Relaxed crystal structures

LaMg2 (P63/mmc), relaxed in r2SCAN:
{"group": "P6_3/mmc", "cell": {"a": 6.239, "c": 10.107}, "sites": [["La", "4f", "1/3", "2/3", 0.071], ["Mg", "2a", 0, 0, 0], ["Mg", "6h", 0.8305, 0.661, 0.25]]}

Lu4Mg8H (Cm), no spin, relaxed in r2SCAN:
{"group": "Cm", "cell": {"a": 10.335, "b": 5.972, "c": 9.648, "beta": 90.52}, "sites": [["Lu", "2a", 0, 0, 0], ["Lu", "2a", 0.0053, 0, 0.3786], ["Lu", "2a", 0.3309, 0, 0.8716], ["Lu", "2a", 0.3402, 0, 0.4974], ["Mg", "2a", 0.4983, 0, 0.1854], ["Mg", "2a", 0.6687, 0, 0.9395], ["Mg", "2a", 0.6716, 0, 0.4369], ["Mg", "2a", 0.8385, 0, 0.6877], ["Mg", "4b", 0.0842, 0.2444, 0.6879], ["Mg", "4b", 0.2549, 0.243, 0.1879], ["H", "2a", 0.1315, 0, 0.8379]]}

ScMg2 (P63/mmc), relaxed in r2SCAN:
{"group": "P6_3/mmc", "cell": {"a": 5.842, "c": 9.479}, "sites": [["Sc", "4f", "1/3", "2/3", 0.0646], ["Mg", "2a", 0, 0, 0], ["Mg", "6h", 0.8287, 0.6574, 0.25]]}

Mg2Zr (P63/mmc), relaxed in r2SCAN:
{"group": "P6_3/mmc", "cell": {"a": 5.746, "c": 9.284}, "sites": [["Zr", "4f", "1/3", "2/3", 0.0672], ["Mg", "2a", 0, 0, 0], ["Mg", "6h", 0.828, 0.656, 0.25]]}

GdMg2 (P63/mmc), relaxed in r2SCAN:
{"group": "P6_3/mmc", "cell": {"a": 6.099, "c": 9.905}, "sites": [["Gd", "4f", "1/3", "2/3", 0.0645], ["Mg", "2a", 0, 0, 0], ["Mg", "6h", 0.8306, 0.6612, 0.25]]}

Mg5Co (P63/mmc), relaxed in r2SCAN:
{"group": "P6_3/mmc", "cell": {"a": 5.744, "c": 8.575}, "sites": [["Mg", "4f", "1/3", "2/3", 0.0592], ["Co", "2a", 0, 0, 0], ["Mg", "6h", 0.8346, 0.6692, 0.25]]}
